Relaxed point defects in TiHfS6 (Pm)

Each is one defect in a periodic cell, named by the atoms that it adds and removes. Nearby atoms may have rearranged, and its site needn't be the most stable one. Unless it was free, the lattice is the bulk crystal's, which may come from another functional.

S in place of one Ti atom (Hf6S37Ti5, charge +1, atomic moments summing to 0.7 μB), loosely relaxed in r2SCAN+rVV10:
48
Lattice="3.9087 0 8.8256 10.1142 0 -0.0007 0 10.5121 0" pbc="T T T"
S 9.808 2.132 1.412
S 6.708 5.239 1.54
S 1.651 5.263 1.492
S 9.774 8.52 1.481
S 1.623 8.632 1.525
S 6.748 8.724 1.545
S 4.765 1.733 1.559
S 6.786 1.751 1.556
S 4.691 5.257 1.597
S 9.753 5.365 1.592
S 4.734 8.779 1.584
S 1.62 1.767 1.706
Ti 5.736 3.504 3.032
Ti 10.761 3.632 3.005
Ti 5.722 6.997 3.046
Ti 5.85 10.505 3.023
Ti 10.804 7.013 3.083
S 11.257 0.222 3.452
S 3.21 3.484 3.91
S 8.254 3.502 3.89
S 3.196 7.015 3.92
S 8.24 6.989 3.908
S 8.231 10.464 3.865
S 3.178 10.479 3.985
S 5.71 1.732 4.806
S 10.836 1.746 4.843
S 5.73 5.249 4.82
S 5.667 8.783 4.808
S 10.791 5.248 4.861
S 10.8 8.707 4.918
Hf 8.206 1.685 5.695
Hf 8.229 8.755 5.741
Hf 3.265 1.794 5.845
Hf 8.251 5.242 5.758
Hf 3.213 5.253 5.751
Hf 3.168 8.704 5.858
S 9.356 3.435 7.223
S 4.301 3.542 7.325
S 4.265 6.963 7.341
S 7.224 6.995 7.341
S 9.285 6.997 7.319
S 7.207 10.492 7.343
S 9.264 10.502 7.299
S 12.304 0.024 7.395
S 7.299 3.453 7.36
S 12.351 3.516 7.412
S 12.313 6.959 7.419
S 4.254 10.494 7.353

S in place of one Ti atom (Hf6S37Ti5, charge -1, atomic moments summing to 0.7 μB), loosely relaxed in r2SCAN+rVV10:
48
Lattice="3.9087 0 8.8256 10.1142 0 -0.0007 0 10.5121 0" pbc="T T T"
S 9.815 8.318 1.34
S 9.809 2.159 1.352
S 1.615 5.245 1.503
S 6.735 5.245 1.549
S 4.766 1.743 1.593
S 6.794 1.74 1.606
S 4.716 5.249 1.63
S 4.769 8.755 1.597
S 6.797 8.753 1.609
S 1.582 1.608 1.707
S 9.731 5.24 1.708
S 1.579 8.889 1.709
Ti 5.756 3.49 3.063
Ti 10.787 3.499 3.065
Ti 5.759 7.002 3.064
Ti 10.793 6.984 3.056
Ti 5.808 10.504 3.106
S 11.12 10.498 3.187
S 3.209 3.49 3.885
S 8.251 3.496 3.936
S 3.211 7.008 3.88
S 8.254 7.001 3.936
S 3.421 10.505 3.959
S 8.171 10.506 3.958
S 5.75 5.249 4.831
S 10.797 5.252 4.85
S 10.811 8.721 4.848
S 5.741 1.782 4.862
S 10.807 1.779 4.857
S 5.745 8.718 4.859
Hf 3.205 5.252 5.704
Hf 8.255 1.727 5.756
Hf 3.224 1.76 5.76
Hf 8.269 5.25 5.772
Hf 3.227 8.739 5.756
Hf 8.26 8.776 5.751
S 4.285 6.969 7.244
S 4.271 3.533 7.261
S 9.317 3.489 7.328
S 12.326 3.507 7.331
S 9.334 7.009 7.314
S 12.341 6.989 7.349
S 4.248 10.505 7.347
S 9.293 10.504 7.34
S 12.3 10.502 7.317
S 7.253 3.497 7.374
S 7.272 7.012 7.38
S 7.232 10.507 7.385

S in place of one Ti atom (Hf6S37Ti5, charge -5, atomic moments summing to 0.6 μB), loosely relaxed in r2SCAN+rVV10:
48
Lattice="3.9087 0 8.8256 10.1142 0 -0.0007 0 10.5121 0" pbc="T T T"
S 9.865 2.076 1.397
S 9.875 8.399 1.372
S 1.625 5.25 1.453
S 6.711 5.241 1.507
S 6.811 1.735 1.59
S 4.786 1.755 1.556
S 4.695 5.26 1.623
S 6.808 8.729 1.6
S 4.783 8.768 1.568
S 1.695 1.717 1.682
S 9.74 5.24 1.671
S 1.694 8.79 1.685
Ti 10.822 6.964 3.04
Ti 5.753 3.508 3.064
Ti 10.813 3.524 3.05
Ti 5.751 6.988 3.073
Ti 5.839 10.507 3.072
S 11.288 10.503 3.315
S 3.216 3.505 3.947
S 3.216 6.991 3.948
S 8.252 6.989 3.949
S 8.251 3.504 3.952
S 3.259 10.508 4.027
S 8.189 10.499 3.991
S 5.7 1.732 4.798
S 10.823 1.764 4.831
S 5.75 5.243 4.79
S 10.806 5.255 4.799
S 10.817 8.736 4.819
S 5.694 8.767 4.8
Hf 3.199 1.823 5.947
Hf 8.233 1.757 5.869
Hf 3.206 5.248 5.918
Hf 8.271 5.251 5.917
Hf 3.203 8.676 5.944
Hf 8.23 8.739 5.866
S 4.488 3.521 7.236
S 7.012 3.492 7.242
S 9.533 3.47 7.226
S 12.034 3.508 7.241
S 4.489 6.978 7.237
S 7.009 7.01 7.23
S 9.531 7.028 7.215
S 12.044 6.992 7.251
S 4.378 10.506 7.3
S 7.083 10.506 7.335
S 9.388 10.502 7.307
S 12.152 10.504 7.324
